Relaxed structures from a DFT study of an adatom of P on free-standing monolayer 2H-MoS2

They can include metastable forms and reference structures, such as a clean host or a free molecule. Learned potentials proposed many of the starting structures, and made any amorphous part.

A slab (Mo36PS72, charge +2, net moment 1 μB), relaxed in HSE06:
109
Lattice="18.902 0 0 -9.451 16.3696 0 0 0 19" pbc="T T F"
S -0.008 1.815 6.925
S 3.156 1.819 6.926
S 6.304 1.818 6.916
S 9.449 1.818 6.906
S 12.601 1.823 6.907
S 15.754 1.817 6.915
S -1.577 4.548 6.913
S 1.578 4.538 6.916
S 4.725 4.545 6.911
S 11.029 4.546 6.906
S 14.173 4.545 6.908
S 7.877 4.55 6.908
S -3.149 7.274 6.908
S -0.004 7.271 6.908
S 3.151 7.276 6.909
S 6.305 7.274 6.908
S 9.449 7.274 6.91
S 12.601 7.278 6.908
S -4.731 10.001 6.913
S -1.577 10.008 6.908
S 1.578 10.002 6.907
S 4.726 10.003 6.91
S 7.878 10.006 6.913
S 11.029 10.001 6.919
S -6.305 12.73 6.926
S -3.155 12.734 6.919
S -0.005 12.731 6.908
S 3.153 12.736 6.908
S 6.31 12.733 6.918
S 9.453 12.726 6.929
S -4.727 15.464 6.925
S -1.575 15.465 6.911
S 1.578 15.459 6.906
S 4.724 15.461 6.913
S 7.875 15.468 6.926
S -7.873 15.458 6.979
Mo 3.186 0.022 8.492
Mo 9.458 -0.001 8.457
Mo 12.598 0.006 8.458
Mo 15.741 0.001 8.47
Mo 18.87 0.018 8.491
Mo -1.581 2.737 8.47
Mo 1.571 2.724 8.474
Mo 4.735 2.734 8.47
Mo 7.88 2.734 8.46
Mo 11.022 2.727 8.456
Mo 14.178 2.727 8.46
Mo 0.003 5.455 8.461
Mo 3.152 5.46 8.461
Mo 6.298 5.455 8.459
Mo 9.457 5.453 8.457
Mo 12.6 5.461 8.457
Mo 15.745 5.456 8.458
Mo -4.722 8.179 8.46
Mo -1.575 8.189 8.457
Mo 1.57 8.182 8.457
Mo 4.732 8.181 8.458
Mo 7.876 8.188 8.46
Mo 11.023 8.178 8.462
Mo -6.297 10.91 8.472
Mo -3.155 10.908 8.462
Mo 0.004 10.911 8.457
Mo 3.15 10.919 8.457
Mo 6.299 10.91 8.463
Mo 9.451 10.902 8.473
Mo -4.726 13.642 8.475
Mo -1.573 13.648 8.461
Mo 1.571 13.639 8.456
Mo 4.729 13.639 8.462
Mo 7.878 13.647 8.476
Mo 11.025 13.6 8.493
Mo -3.146 16.368 8.47
S -0.015 1.843 10.029
S 3.164 1.847 10.028
S 6.316 1.824 10.015
S 9.452 1.818 10.008
S 12.598 1.823 10.007
S 15.742 1.824 10.017
S 11.029 4.544 10.007
S 14.171 4.548 10.008
S -1.581 4.56 10.011
S 1.578 4.552 10.014
S 4.728 4.556 10.014
S 7.879 4.552 10.008
S -3.147 7.274 10.008
S -0.003 7.276 10.008
S 3.15 7.28 10.007
S 6.303 7.273 10.009
S 9.448 7.269 10.009
S 12.603 7.274 10.01
S -4.721 9.991 10.014
S -1.572 10.005 10.008
S 1.578 10.002 10.006
S 4.72 10.001 10.008
S 7.869 9.996 10.016
S 11.029 9.988 10.018
S -6.284 12.71 10.032
S -3.141 12.727 10.013
S 0 12.729 10.007
S 3.148 12.734 10.008
S 6.297 12.727 10.015
S 9.433 12.707 10.03
S -7.874 15.46 10.002
S -4.699 15.457 10.031
S -1.562 15.463 10.012
S 1.578 15.458 10.007
S 4.711 15.459 10.011
S 7.847 15.462 10.03
P -7.869 15.452 12.094

A slab (Mo36PS72, charge -1), relaxed in r2SCAN+rVV10:
109
Lattice="19.0338 0 0 -9.5169 16.4837 0 0 0 19" pbc="T T F"
S 0.001 1.854 6.943
S 3.172 1.854 6.944
S -6.325 12.81 6.943
S 9.498 12.81 6.943
S -4.739 15.556 6.943
S 7.912 15.556 6.943
S 6.343 1.83 6.968
S 9.517 1.829 6.974
S 12.69 1.829 6.974
S 15.864 1.83 6.967
S -1.584 4.586 6.972
S 1.587 4.584 6.975
S 4.757 4.586 6.973
S 7.929 4.58 6.974
S 11.104 4.579 6.975
S 14.278 4.58 6.974
S -3.168 7.328 6.979
S 0.002 7.33 6.982
S 3.171 7.33 6.982
S 6.341 7.328 6.979
S 9.515 7.327 6.974
S 12.692 7.327 6.974
S -4.751 10.071 6.972
S -1.582 10.073 6.982
S 1.586 10.073 6.986
S 4.755 10.073 6.982
S 7.924 10.071 6.972
S 11.103 10.076 6.967
S -3.167 12.818 6.975
S 0.003 12.817 6.982
S 3.17 12.817 6.982
S 6.34 12.818 6.974
S -7.93 15.568 6.963
S -1.58 15.562 6.972
S 1.587 15.563 6.979
S 4.753 15.562 6.972
Mo 3.199 0.015 8.481
Mo 19.007 0.015 8.481
Mo -1.578 2.749 8.518
Mo 1.586 2.741 8.517
Mo 4.751 2.749 8.519
Mo 7.929 2.746 8.526
Mo 11.104 2.746 8.529
Mo 14.278 2.746 8.526
Mo -3.17 5.495 8.531
Mo 0.001 5.496 8.533
Mo 3.172 5.496 8.533
Mo 6.343 5.495 8.531
Mo 9.516 5.495 8.529
Mo 12.691 5.495 8.529
Mo -4.757 8.243 8.531
Mo -1.584 8.243 8.538
Mo 1.587 8.242 8.541
Mo 4.757 8.243 8.538
Mo 7.93 8.243 8.531
Mo 11.103 8.244 8.525
Mo -6.339 10.995 8.518
Mo -3.17 10.988 8.533
Mo 0.001 10.989 8.541
Mo 3.172 10.989 8.541
Mo 6.343 10.988 8.532
Mo 9.512 10.995 8.518
Mo -4.764 13.739 8.517
Mo -1.584 13.735 8.533
Mo 1.587 13.734 8.538
Mo 4.758 13.735 8.533
Mo 7.937 13.739 8.516
Mo 11.103 13.706 8.481
Mo -3.174 16.476 8.519
Mo 0 16.482 8.531
Mo 3.173 16.482 8.531
Mo 6.347 16.476 8.518
S 0.002 1.81 10.071
S 3.17 1.81 10.071
S 6.337 1.827 10.075
S 9.514 1.832 10.084
S 12.693 1.831 10.084
S 15.87 1.827 10.074
S -1.583 4.572 10.084
S 1.587 4.566 10.082
S 4.756 4.572 10.084
S 7.93 4.576 10.084
S 11.104 4.579 10.084
S 14.277 4.576 10.084
S -3.173 7.325 10.089
S 0 7.323 10.094
S 3.173 7.323 10.094
S 6.347 7.325 10.089
S 9.519 7.329 10.083
S 12.688 7.329 10.083
S -4.763 10.079 10.084
S -1.588 10.074 10.094
S 1.587 10.073 10.097
S 4.761 10.074 10.094
S 7.935 10.079 10.084
S 11.103 10.083 10.074
S -6.361 12.833 10.07
S -3.183 12.827 10.082
S -0.002 12.822 10.094
S 3.175 12.822 10.094
S 6.356 12.827 10.082
S 9.534 12.832 10.07
S -7.931 15.568 10.112
S -4.777 15.576 10.071
S -1.593 15.569 10.084
S 1.587 15.569 10.089
S 4.766 15.569 10.084
S 7.95 15.576 10.07
P -7.934 15.569 12.057

A slab (Mo36PS72, charge -1), relaxed in HSE06:
109
Lattice="18.902 0 0 -9.451 16.3696 0 0 0 19" pbc="T T F"
S 0.001 1.841 6.954
S 3.15 1.841 6.954
S 6.298 1.817 6.977
S 9.451 1.816 6.983
S 12.601 1.816 6.983
S 15.754 1.817 6.977
S 7.874 4.548 6.983
S 11.026 4.547 6.983
S 14.178 4.548 6.982
S -1.573 4.553 6.981
S 1.575 4.552 6.983
S 4.724 4.554 6.981
S -3.147 7.277 6.986
S 0.002 7.278 6.989
S 3.149 7.278 6.989
S 6.298 7.277 6.987
S 9.449 7.277 6.983
S 12.603 7.277 6.983
S -4.719 10.002 6.981
S -1.572 10.003 6.989
S 1.575 10.004 6.992
S 4.722 10.004 6.989
S 7.87 10.002 6.982
S 11.026 10.007 6.977
S -6.281 12.722 6.955
S -3.146 12.729 6.983
S 0.002 12.729 6.989
S 3.148 12.729 6.989
S 6.297 12.73 6.984
S 9.432 12.721 6.955
S -4.707 15.448 6.954
S 7.857 15.448 6.954
S -7.875 15.46 6.97
S -1.571 15.455 6.981
S 1.575 15.456 6.987
S 4.721 15.455 6.981
Mo 3.175 0.014 8.485
Mo 12.602 -0.002 8.531
Mo 18.878 0.014 8.484
Mo -1.569 2.729 8.52
Mo 1.575 2.723 8.518
Mo 4.719 2.73 8.52
Mo 7.874 2.727 8.526
Mo 11.026 2.727 8.529
Mo 14.178 2.727 8.526
Mo -3.149 5.457 8.531
Mo 0 5.458 8.532
Mo 3.15 5.458 8.532
Mo 6.299 5.457 8.531
Mo 9.45 5.457 8.529
Mo 12.602 5.457 8.529
Mo -4.724 8.186 8.531
Mo -1.574 8.185 8.536
Mo 1.575 8.185 8.538
Mo 4.724 8.186 8.537
Mo 7.875 8.186 8.531
Mo 11.026 8.187 8.527
Mo -6.296 10.918 8.52
Mo -3.149 10.912 8.532
Mo 0.001 10.913 8.538
Mo 3.15 10.913 8.539
Mo 6.299 10.913 8.533
Mo 9.447 10.918 8.52
Mo -4.73 13.644 8.518
Mo -1.574 13.64 8.532
Mo 1.575 13.639 8.537
Mo 4.724 13.64 8.533
Mo 7.881 13.644 8.519
Mo 11.026 13.613 8.485
Mo -3.153 16.363 8.52
Mo -0.001 16.368 8.531
Mo 6.303 16.363 8.52
S 0.002 1.797 10.064
S 3.148 1.797 10.064
S 6.293 1.814 10.068
S 9.448 1.819 10.076
S 12.604 1.819 10.076
S 15.759 1.814 10.068
S -1.573 4.541 10.076
S 1.575 4.535 10.074
S 4.723 4.541 10.076
S 7.874 4.544 10.076
S 11.026 4.547 10.076
S 14.178 4.544 10.076
S -3.151 7.274 10.08
S 0 7.273 10.084
S 3.15 7.273 10.084
S 6.302 7.275 10.08
S 9.453 7.278 10.076
S 12.6 7.278 10.076
S -4.729 10.008 10.076
S -1.577 10.004 10.084
S 1.575 10.003 10.086
S 4.727 10.005 10.085
S 7.88 10.009 10.077
S 11.027 10.012 10.068
S -6.317 12.744 10.064
S -3.161 12.737 10.074
S -0.002 12.733 10.084
S 3.152 12.733 10.085
S 6.311 12.738 10.074
S 9.468 12.744 10.064
S -7.875 15.461 10.107
S -4.745 15.468 10.064
S -1.582 15.461 10.076
S 1.575 15.461 10.08
S 4.732 15.461 10.076
S 7.896 15.469 10.064
P -7.877 15.462 12.046

A slab (Mo36PS72, charge -2, net moment 1 μB), relaxed in r2SCAN+rVV10:
109
Lattice="19.0338 0 0 -9.5169 16.4837 0 0 0 19" pbc="T T F"
S -0.001 1.849 6.939
S 15.864 1.849 6.94
S 6.329 12.813 6.939
S 9.534 12.814 6.941
S -7.915 15.558 6.939
S 4.744 15.558 6.939
S 3.168 1.828 6.961
S 6.345 1.829 6.964
S 9.518 1.83 6.964
S 12.693 1.828 6.959
S -1.586 4.58 6.967
S 1.585 4.583 6.964
S 4.756 4.58 6.965
S 7.931 4.578 6.965
S 11.107 4.579 6.965
S 14.278 4.584 6.963
S -3.169 7.328 6.972
S -0.001 7.329 6.972
S 3.169 7.326 6.969
S 6.344 7.328 6.964
S 9.519 7.329 6.965
S 12.692 7.327 6.969
S -4.756 10.075 6.972
S -1.586 10.072 6.975
S 1.585 10.073 6.972
S 4.753 10.074 6.964
S 7.931 10.078 6.959
S 11.11 10.073 6.963
S -6.343 12.819 6.967
S -3.17 12.818 6.972
S -0.001 12.819 6.972
S 3.17 12.819 6.966
S -4.755 15.564 6.964
S -1.587 15.564 6.969
S 1.585 15.563 6.964
S 7.931 15.568 6.965
Mo 0.025 0.014 8.481
Mo 6.344 -0.001 8.519
Mo 9.519 -0.002 8.519
Mo 15.836 0.013 8.481
Mo 1.576 2.747 8.51
Mo 4.757 2.745 8.515
Mo 7.931 2.746 8.517
Mo 11.106 2.744 8.514
Mo 14.284 2.748 8.509
Mo 17.449 2.738 8.51
Mo -3.172 5.494 8.521
Mo 0 5.494 8.522
Mo 3.171 5.493 8.519
Mo 6.344 5.495 8.517
Mo 9.518 5.495 8.516
Mo 12.692 5.494 8.519
Mo -4.757 8.242 8.525
Mo -1.585 8.241 8.527
Mo 1.586 8.242 8.525
Mo 4.758 8.244 8.519
Mo 7.931 8.246 8.514
Mo 11.104 8.244 8.519
Mo -6.345 10.989 8.522
Mo -3.172 10.989 8.527
Mo 0.001 10.989 8.527
Mo 3.172 10.99 8.521
Mo 6.342 10.996 8.509
Mo 9.521 10.995 8.509
Mo -4.758 13.735 8.522
Mo -1.586 13.736 8.525
Mo 1.588 13.735 8.521
Mo 4.766 13.741 8.51
Mo 7.93 13.708 8.481
Mo 11.097 13.743 8.51
Mo -6.349 16.474 8.51
Mo 3.177 16.476 8.509
S -0.002 1.813 10.064
S 3.164 1.826 10.062
S 6.343 1.832 10.07
S 9.52 1.832 10.069
S 12.697 1.826 10.063
S 15.864 1.812 10.063
S -1.586 4.566 10.07
S 1.585 4.572 10.072
S 4.758 4.577 10.069
S 7.931 4.578 10.069
S 11.106 4.575 10.069
S 14.277 4.573 10.072
S -3.171 7.323 10.079
S 0.001 7.324 10.079
S 3.174 7.324 10.074
S 6.348 7.328 10.069
S 9.515 7.33 10.069
S 12.687 7.324 10.074
S -4.761 10.075 10.079
S -1.586 10.072 10.081
S 1.59 10.074 10.079
S 4.763 10.079 10.071
S 7.931 10.081 10.064
S 11.1 10.078 10.072
S -6.355 12.826 10.07
S -3.173 12.822 10.079
S 0.003 12.823 10.079
S 3.183 12.826 10.071
S 6.36 12.831 10.063
S 9.502 12.832 10.062
S -7.947 15.576 10.065
S -4.765 15.57 10.071
S -1.586 15.569 10.074
S 1.594 15.569 10.071
S 4.775 15.576 10.064
S 7.93 15.567 10.11
P 7.928 15.565 12.061

A slab (Mo36PS72, charge -2, net moment 3 μB), relaxed in r2SCAN+rVV10:
109
Lattice="19.0338 0 0 -9.5169 16.4837 0 0 0 19" pbc="T T F"
S 0.004 1.846 6.936
S 3.175 1.831 6.948
S 6.348 1.831 6.948
S 1.589 4.583 6.949
S 4.761 4.579 6.947
S 7.934 4.578 6.948
S 3.174 7.327 6.949
S 6.347 7.326 6.948
S 9.52 7.326 6.949
S 4.758 10.071 6.95
S 6.338 12.813 6.94
S 9.527 12.814 6.947
S -7.916 15.562 6.942
S -4.752 15.565 6.95
S 9.52 1.831 6.95
S 12.693 1.83 6.954
S 15.861 1.833 6.956
S -1.585 4.577 6.955
S 11.106 4.579 6.95
S 14.278 4.58 6.953
S -3.17 7.326 6.953
S 0.001 7.326 6.952
S 12.693 7.326 6.952
S -4.755 10.073 6.953
S -1.584 10.073 6.953
S 1.587 10.073 6.952
S 7.933 10.073 6.95
S 11.109 10.071 6.951
S -6.343 12.82 6.954
S -3.17 12.819 6.953
S 0.002 12.82 6.953
S 3.175 12.822 6.955
S -1.583 15.566 6.951
S 1.587 15.567 6.953
S 4.757 15.569 6.954
S 7.928 15.569 6.985
Mo 0.033 0.028 8.485
Mo 6.348 0.001 8.501
Mo 9.518 -0.001 8.502
Mo 15.838 0.01 8.518
Mo -1.577 2.743 8.505
Mo 1.586 2.75 8.499
Mo 4.762 2.747 8.498
Mo 7.932 2.747 8.5
Mo 11.105 2.747 8.502
Mo 14.276 2.752 8.506
Mo -3.17 5.496 8.505
Mo 0.003 5.495 8.503
Mo 3.176 5.495 8.5
Mo 6.347 5.494 8.499
Mo 9.519 5.495 8.5
Mo 12.691 5.495 8.503
Mo -4.755 8.242 8.504
Mo -1.584 8.241 8.504
Mo 1.589 8.241 8.502
Mo 4.76 8.24 8.5
Mo 7.934 8.24 8.499
Mo 11.105 8.24 8.502
Mo -6.341 10.989 8.504
Mo -3.17 10.989 8.505
Mo 0.002 10.989 8.504
Mo 3.174 10.988 8.503
Mo 6.343 10.99 8.501
Mo 9.523 10.985 8.501
Mo -7.93 13.739 8.503
Mo -4.756 13.735 8.504
Mo -1.584 13.736 8.504
Mo 1.587 13.736 8.505
Mo 4.767 13.734 8.506
Mo 7.92 13.699 8.494
Mo -6.338 16.482 8.499
Mo 3.17 16.482 8.506
S 3.176 1.833 10.049
S 7.95 15.563 10.047
S 0.009 1.831 10.055
S 6.347 1.833 10.051
S 9.518 1.832 10.052
S 12.688 1.833 10.056
S 15.86 1.843 10.062
S -1.582 4.577 10.055
S 1.591 4.58 10.052
S 4.762 4.578 10.05
S 7.933 4.579 10.051
S 11.104 4.579 10.053
S 14.276 4.583 10.057
S -3.169 7.326 10.056
S 0.003 7.326 10.055
S 3.175 7.325 10.052
S 6.347 7.325 10.051
S 9.518 7.325 10.052
S 12.691 7.326 10.054
S -4.756 10.073 10.056
S -1.583 10.073 10.056
S 1.589 10.072 10.055
S 4.76 10.07 10.053
S 7.933 10.07 10.051
S 11.106 10.07 10.054
S -6.344 12.822 10.055
S -3.17 12.82 10.056
S 0.002 12.82 10.056
S 3.176 12.819 10.055
S 6.347 12.814 10.058
S 9.517 12.813 10.054
S -7.925 15.575 10.052
S -4.754 15.569 10.053
S -1.585 15.568 10.054
S 1.583 15.567 10.056
S 4.748 15.565 10.063
P 7.871 15.599 12.064

A slab (Mo36PS72, charge -2, net moment 1 μB), relaxed in r2SCAN+rVV10:
109
Lattice="19.0338 0 0 -9.5169 16.4837 0 0 0 19" pbc="T T F"
S -0.002 1.848 6.94
S 15.864 1.848 6.94
S 6.329 12.814 6.94
S 9.533 12.814 6.94
S -7.916 15.558 6.939
S 4.744 15.558 6.939
S 3.168 1.828 6.96
S 6.345 1.829 6.963
S 9.517 1.829 6.963
S 12.694 1.828 6.959
S -1.586 4.579 6.967
S 1.585 4.583 6.963
S 4.756 4.579 6.963
S 7.931 4.578 6.963
S 11.106 4.579 6.963
S 14.277 4.583 6.962
S -3.17 7.328 6.971
S -0.002 7.328 6.971
S 3.169 7.326 6.968
S 6.344 7.329 6.963
S 9.518 7.329 6.963
S 12.692 7.326 6.968
S -4.757 10.074 6.971
S -1.586 10.072 6.974
S 1.585 10.074 6.971
S 4.753 10.074 6.963
S 7.931 10.078 6.958
S 11.109 10.074 6.963
S -6.343 12.819 6.966
S -3.17 12.819 6.971
S -0.002 12.819 6.971
S 3.171 12.819 6.966
S -4.756 15.563 6.964
S -1.586 15.564 6.968
S 1.585 15.563 6.963
S 7.931 15.567 6.965
Mo 0.026 0.013 8.481
Mo 6.343 -0.001 8.518
Mo 9.518 -0.001 8.518
Mo 15.836 0.013 8.481
Mo 1.577 2.747 8.509
Mo 4.756 2.745 8.513
Mo 7.931 2.746 8.515
Mo 11.106 2.745 8.513
Mo 14.285 2.748 8.509
Mo 17.448 2.738 8.51
Mo -3.173 5.494 8.52
Mo 0.001 5.494 8.52
Mo 3.171 5.493 8.518
Mo 6.344 5.495 8.515
Mo 9.518 5.495 8.515
Mo 12.692 5.493 8.518
Mo -4.757 8.242 8.524
Mo -1.586 8.241 8.526
Mo 1.586 8.242 8.524
Mo 4.758 8.244 8.518
Mo 7.931 8.246 8.513
Mo 11.104 8.244 8.518
Mo -6.345 10.99 8.52
Mo -3.172 10.989 8.526
Mo 0 10.989 8.526
Mo 3.173 10.99 8.52
Mo 6.341 10.995 8.509
Mo 9.521 10.995 8.509
Mo -4.759 13.735 8.521
Mo -1.586 13.736 8.524
Mo 1.587 13.735 8.52
Mo 4.765 13.742 8.51
Mo 7.931 13.708 8.481
Mo 11.097 13.742 8.51
Mo -6.349 16.475 8.509
Mo 3.177 16.475 8.509
S -0.002 1.813 10.063
S 3.165 1.826 10.062
S 6.343 1.832 10.068
S 9.519 1.832 10.068
S 12.697 1.826 10.062
S 15.864 1.813 10.063
S -1.586 4.566 10.069
S 1.585 4.573 10.071
S 4.757 4.576 10.068
S 7.931 4.578 10.067
S 11.105 4.576 10.067
S 14.277 4.573 10.07
S -3.172 7.323 10.077
S 0 7.324 10.078
S 3.174 7.324 10.073
S 6.348 7.329 10.068
S 9.515 7.329 10.067
S 12.688 7.324 10.072
S -4.762 10.075 10.077
S -1.586 10.072 10.079
S 1.59 10.075 10.077
S 4.762 10.079 10.07
S 7.931 10.081 10.063
S 11.1 10.078 10.07
S -6.355 12.825 10.07
S -3.173 12.822 10.078
S 0.002 12.823 10.078
S 3.183 12.826 10.07
S 6.36 12.831 10.063
S 9.501 12.831 10.063
S -7.947 15.576 10.065
S -4.765 15.569 10.07
S -1.586 15.569 10.073
S 1.593 15.569 10.07
S 4.774 15.576 10.064
S 7.931 15.567 10.11
P 7.931 15.566 12.061

A slab (Mo36PS72, net moment 1 μB), relaxed in r2SCAN+rVV10:
109
Lattice="19.0338 0 0 -9.5169 16.4837 0 0 0 19" pbc="T T F"
S 3.175 1.832 6.985
S 6.347 1.829 6.99
S 9.518 1.829 6.99
S 12.69 1.831 6.99
S 15.858 1.841 6.975
S 0.002 1.859 6.966
S -1.587 4.584 6.992
S 1.588 4.586 6.987
S 4.76 4.579 6.987
S 7.933 4.577 6.988
S 11.105 4.579 6.99
S 14.275 4.584 6.99
S -3.173 7.329 6.995
S -0.002 7.33 6.992
S 3.171 7.327 6.989
S 6.345 7.324 6.987
S 9.52 7.325 6.989
S 12.692 7.327 6.994
S -4.758 10.075 6.999
S -1.588 10.075 6.998
S 1.582 10.073 6.993
S 4.753 10.068 6.988
S 7.932 10.07 6.985
S 11.109 10.07 6.993
S -6.342 12.82 7
S -3.173 12.819 7
S -0.003 12.82 6.997
S 3.167 12.819 6.993
S 6.32 12.806 6.969
S 9.535 12.814 6.985
S -7.919 15.558 6.986
S -4.753 15.564 6.993
S -1.586 15.565 6.995
S 1.582 15.565 6.991
S 4.75 15.566 6.979
S 7.93 15.569 7.016
Mo 0.021 0.041 8.531
Mo 3.178 0.001 8.542
Mo 6.346 -0.001 8.549
Mo 9.517 -0.001 8.549
Mo 15.837 0.02 8.535
Mo -1.579 2.744 8.54
Mo 4.76 2.748 8.542
Mo 7.932 2.747 8.545
Mo 11.104 2.747 8.545
Mo 1.586 2.751 8.539
Mo 14.279 2.752 8.542
Mo -3.174 5.497 8.548
Mo 0.002 5.499 8.546
Mo 3.174 5.496 8.544
Mo 6.346 5.493 8.543
Mo 9.518 5.493 8.545
Mo 12.69 5.495 8.548
Mo 1.586 8.242 8.548
Mo 4.758 8.239 8.544
Mo 7.931 8.239 8.542
Mo 11.104 8.24 8.549
Mo 3.17 10.986 8.547
Mo 6.342 10.986 8.539
Mo 9.518 10.983 8.542
Mo 4.764 13.73 8.543
Mo 7.911 13.696 8.531
Mo 3.17 16.478 8.542
Mo -4.758 8.242 8.553
Mo -1.586 8.242 8.552
Mo -6.344 10.988 8.555
Mo -3.172 10.989 8.556
Mo 0 10.989 8.553
Mo -7.928 13.734 8.554
Mo -4.758 13.737 8.555
Mo -1.587 13.736 8.554
Mo 1.584 13.737 8.55
S 0.003 1.839 10.105
S 3.174 1.834 10.097
S 6.345 1.834 10.101
S 9.518 1.832 10.102
S 12.692 1.83 10.097
S 15.864 1.832 10.097
S -1.584 4.575 10.099
S 1.588 4.58 10.098
S 4.76 4.579 10.099
S 7.931 4.578 10.1
S 11.103 4.577 10.102
S 14.276 4.579 10.103
S -3.172 7.325 10.108
S 0.001 7.325 10.106
S 3.174 7.325 10.101
S 6.345 7.324 10.099
S 9.515 7.324 10.101
S 12.688 7.324 10.106
S -4.759 10.072 10.111
S -1.585 10.072 10.11
S 1.587 10.072 10.106
S 4.759 10.071 10.099
S 7.929 10.069 10.097
S 11.1 10.071 10.106
S -6.345 12.821 10.112
S -3.172 12.821 10.112
S 0.001 12.82 10.109
S 3.176 12.82 10.102
S 6.341 12.813 10.106
S 9.509 12.811 10.102
P 7.99 15.524 10.093
S -7.928 15.58 10.1
S -4.758 15.572 10.106
S -1.585 15.57 10.107
S 1.587 15.568 10.105
S 4.76 15.568 10.096
S 7.951 15.553 12.034

A slab (Mo36PS72, net moment 1 μB), relaxed in HSE06:
109
Lattice="18.902 0 0 -9.451 16.3696 0 0 0 19" pbc="T T F"
S 0.001 1.844 6.972
S 3.153 1.82 6.985
S 6.303 1.817 6.987
S 9.453 1.817 6.987
S 12.604 1.817 6.99
S 15.75 1.825 6.98
S 4.727 4.548 6.985
S 7.878 4.546 6.985
S 11.028 4.546 6.987
S -1.576 4.551 6.991
S 1.577 4.553 6.986
S 14.177 4.551 6.988
S -3.151 7.277 6.991
S -0.001 7.278 6.988
S 3.149 7.276 6.986
S 6.301 7.274 6.984
S 9.454 7.274 6.986
S 12.604 7.276 6.989
S -4.725 10.005 6.993
S -1.576 10.005 6.992
S 1.572 10.004 6.989
S 4.721 9.999 6.986
S 7.876 10.001 6.984
S 11.031 10.001 6.988
S -6.301 12.733 6.996
S -3.151 12.732 6.993
S -0.001 12.732 6.992
S 3.147 12.731 6.992
S 6.277 12.718 6.972
S 9.466 12.726 6.984
S -7.866 15.452 6.986
S -4.721 15.458 6.989
S -1.574 15.458 6.99
S 1.573 15.458 6.988
S 4.721 15.459 6.983
S 7.874 15.462 7.023
Mo 0.022 0.038 8.53
Mo 3.156 0.001 8.533
Mo 6.303 0 8.537
Mo 9.451 -0.001 8.537
Mo 15.728 0.018 8.536
Mo -1.567 2.727 8.535
Mo 1.576 2.734 8.532
Mo 4.728 2.73 8.532
Mo 7.877 2.728 8.534
Mo 11.027 2.728 8.535
Mo 14.18 2.733 8.535
Mo -3.151 5.459 8.538
Mo 0.002 5.461 8.536
Mo 3.152 5.458 8.534
Mo 6.302 5.456 8.532
Mo 9.452 5.455 8.533
Mo 12.602 5.457 8.536
Mo -4.725 8.186 8.539
Mo -1.575 8.186 8.539
Mo 1.575 8.185 8.536
Mo 4.725 8.182 8.533
Mo 7.876 8.182 8.532
Mo 11.028 8.183 8.536
Mo -6.3 10.913 8.541
Mo -3.151 10.913 8.541
Mo 0 10.913 8.539
Mo 3.148 10.91 8.536
Mo 6.297 10.909 8.531
Mo 9.453 10.907 8.532
Mo -7.875 13.64 8.543
Mo -4.725 13.642 8.541
Mo -1.576 13.641 8.54
Mo 1.573 13.642 8.539
Mo 4.73 13.634 8.536
Mo 7.858 13.6 8.528
Mo 3.148 16.365 8.535
S 0.005 1.83 10.091
S 3.154 1.822 10.08
S 6.302 1.821 10.082
S 9.452 1.82 10.083
S 12.602 1.819 10.082
S 15.754 1.825 10.084
S -1.573 4.548 10.082
S 4.728 4.548 10.081
S 7.877 4.547 10.081
S 11.026 4.546 10.083
S 14.176 4.549 10.085
S 1.578 4.551 10.082
S -3.15 7.276 10.087
S 0.001 7.276 10.085
S 3.151 7.275 10.082
S 6.302 7.273 10.08
S 9.45 7.274 10.081
S 12.601 7.275 10.085
S -4.726 10.003 10.088
S -1.575 10.003 10.087
S 1.575 10.002 10.086
S 4.725 9.999 10.081
S 7.875 9.999 10.079
S 11.025 10 10.085
S -6.301 12.732 10.09
S -3.15 12.732 10.089
S 0 12.731 10.087
S 3.151 12.729 10.084
S 6.295 12.72 10.091
S 9.446 12.718 10.085
P 7.946 15.411 10.09
S -7.868 15.471 10.085
S -4.724 15.463 10.086
S -1.575 15.461 10.086
S 1.574 15.46 10.086
S 4.722 15.458 10.083
S 7.886 15.446 12.028
